Relaxed structures: Pm-3m ZrRu(110) on R3m RbIO3(11-20)

2 cells of ZrRu(110) on 1 of RbIO3(11-20), with [1-10] along [1-10-1]; the film is strained by −2.8% and −3.0% in the plane and +2.6% along its normal. The learned potential PET-MAD placed the film on the substrate, for up to three pairs of terminations. DFT then relaxed up to 6 Å on each side of the interface, with the rest of the substrate held and the rest of the film rigid, and the same atoms of each slab alone.

The interface (6 I, 18 O, 6 Rb, 10 Ru and 10 Zr atoms), relaxed in r2SCAN+rVV10:
50
Lattice="4.4684 0 0 0.0132 6.3239 0 0 0 43.2" pbc="T T F"
O 2.275 1.741 6.525
I 2.327 0.272 7.584
O 4.139 6.238 7.649
Rb 0.035 3.224 7.733
O 2.095 1.084 9.204
O 2.164 4.351 9.374
O 4.119 2.99 10.806
I 2.297 3.216 10.807
Rb 4.451 6.262 10.818
O 2.15 4.411 12.191
O 2.143 1.249 12.59
I 2.29 0.079 13.969
Rb 0.007 3.163 13.969
O 4.106 6.191 13.969
O 2.143 1.249 15.349
O 2.15 4.411 15.747
Rb 0.001 0.001 17.127
O 4.099 3.029 17.127
I 2.297 3.241 17.127
O 2.15 4.411 18.506
O 2.143 1.249 18.905
I 2.289 0.188 20.373
Rb 0.023 3.257 20.361
O 4.108 6.227 20.35
O 2.185 1.51 21.602
O 2.109 4.949 23.139
Rb 4.424 0.4 23.266
I 2.226 3.708 24.627
O 0.115 3.926 25.16
O 3.746 0.812 25.806
Zr 0.116 2.383 26.831
Zr 0.131 5.565 26.825
Ru 2.224 0.841 27.243
Ru 2.404 4.034 27.194
Ru 0.121 0.843 29.416
Zr 2.369 2.416 29.362
Ru 0.143 4.005 29.388
Zr 2.377 5.596 29.383
Ru 2.369 0.837 31.738
Zr 0.138 2.418 31.738
Ru 2.376 3.999 31.738
Zr 0.145 5.58 31.738
Ru 0.133 0.836 34.107
Zr 2.372 2.418 34.133
Ru 0.14 3.997 34.107
Zr 2.379 5.58 34.133
Ru 2.364 0.836 36.252
Ru 2.371 3.997 36.252
Zr 0.135 2.418 36.543
Zr 0.141 5.58 36.543

The strained slab of Pm-3m ZrRu(110) alone (10 Ru and 10 Zr atoms), relaxed in r2SCAN+rVV10:
20
Lattice="4.4684 0 0 0.0132 6.3239 0 0 0 23.04" pbc="T T F"
Zr 0.049 2.329 6.73
Zr 0.055 5.492 6.73
Ru 2.278 0.749 7.001
Ru 2.284 3.911 7.001
Ru 0.045 0.748 9.183
Zr 2.282 2.329 9.152
Ru 0.051 3.91 9.183
Zr 2.289 5.491 9.152
Ru 2.279 0.749 11.521
Zr 0.049 2.33 11.521
Ru 2.286 3.911 11.521
Zr 0.055 5.492 11.521
Ru 0.044 0.747 13.89
Zr 2.283 2.33 13.916
Ru 0.05 3.909 13.89
Zr 2.289 5.492 13.916
Ru 2.275 0.747 16.035
Ru 2.281 3.909 16.035
Zr 0.045 2.33 16.326
Zr 0.052 5.492 16.326
